Relaxed structures from a DFT study of the aqueous oxidation of the Si-B bond of Si(OH)3-BH3⁻ (a cluster model of boron-doped silicon) by peracetic acid; 3 further explicit waters, one-step oxidation

They can include metastable forms and fragments. Learned potentials proposed many of the starting structures.

The reactants' complex (1 B, 2 C, 16 H, 9 O and 1 Si atoms, charge -1, singlet), relaxed in B3LYP-D4 in a continuum of water:
29
pbc="F F F"
O 0.103 2.244 1.557
Si 1.346 1.595 0.646
O 1.57 -0.004 1.184
O 0.57 1.308 -0.824
B 2.995 2.68 0.637
O -1.991 1.396 -1.03
O -2.412 0.065 -0.731
C -2.553 -0.181 0.595
C -3.155 -1.534 0.815
O -2.246 0.615 1.457
O 1.466 -0.443 -2.666
O 0.25 -2.324 0.696
O -0.586 -2.071 -1.888
H -0.747 1.759 1.526
H 2.229 -0.12 1.885
H 0.992 0.698 -1.485
H 3.483 2.684 1.773
H 2.738 3.836 0.281
H 3.79 2.159 -0.155
H -0.972 1.337 -0.966
H -2.723 -1.976 1.721
H -4.238 -1.395 0.971
H -3.005 -2.192 -0.05
H 2.299 -0.882 -2.437
H 0.757 -1.104 -2.453
H 0.91 -3.023 0.816
H 0.735 -1.479 0.879
H -1.312 -1.432 -1.799
H -0.291 -2.217 -0.953

The products' complex (1 B, 2 C, 16 H, 9 O and 1 Si atoms, charge -1, singlet), relaxed in B3LYP-D4 in a continuum of water:
29
pbc="F F F"
O 0.543 -0.845 2.214
Si 1.288 0.561 1.844
O 0.188 1.652 1.295
O 1.976 0.996 3.268
B 0.541 -2.928 -0.95
O 2.481 0.452 0.741
O -0.321 -1.776 -1.533
C -1.227 -1.144 -0.857
C -2.012 -0.114 -1.623
O -1.435 -1.335 0.357
O 1.736 0.347 -1.845
O 0.322 2.647 -1.274
O -2.368 0.919 1.646
H -0.118 -1.176 1.565
H -0.772 1.471 1.492
H 2.631 1.708 3.263
H 1.162 -3.378 -1.913
H -0.201 -3.779 -0.457
H 1.311 -2.478 -0.104
H 2.234 0.37 -0.222
H -3.076 -0.184 -1.357
H -1.878 -0.225 -2.706
H -1.659 0.883 -1.318
H 1.2 1.174 -1.796
H 1.083 -0.372 -1.924
H 0.904 3.421 -1.275
H 0.265 2.371 -0.327
H -2.204 0.041 1.226
H -2.597 0.722 2.567

A reactant or product on its own (1 B, 6 H, 4 O and 1 Si atoms, charge -1, singlet), relaxed in B3LYP-D4 in a continuum of water:
12
pbc="F F F"
B 1.842 0.028 -0.038
O 0.506 0.069 -0.766
Si -0.937 0.02 -0.074
O -2.118 -0.258 -1.186
O -1.018 -1.146 1.09
O -1.384 1.412 0.689
H 2.737 -0.257 -0.849
H 2.091 1.131 0.483
H 1.816 -0.839 0.863
H -1.974 -0.974 -1.823
H -0.155 -1.411 1.449
H -1.407 2.224 0.161
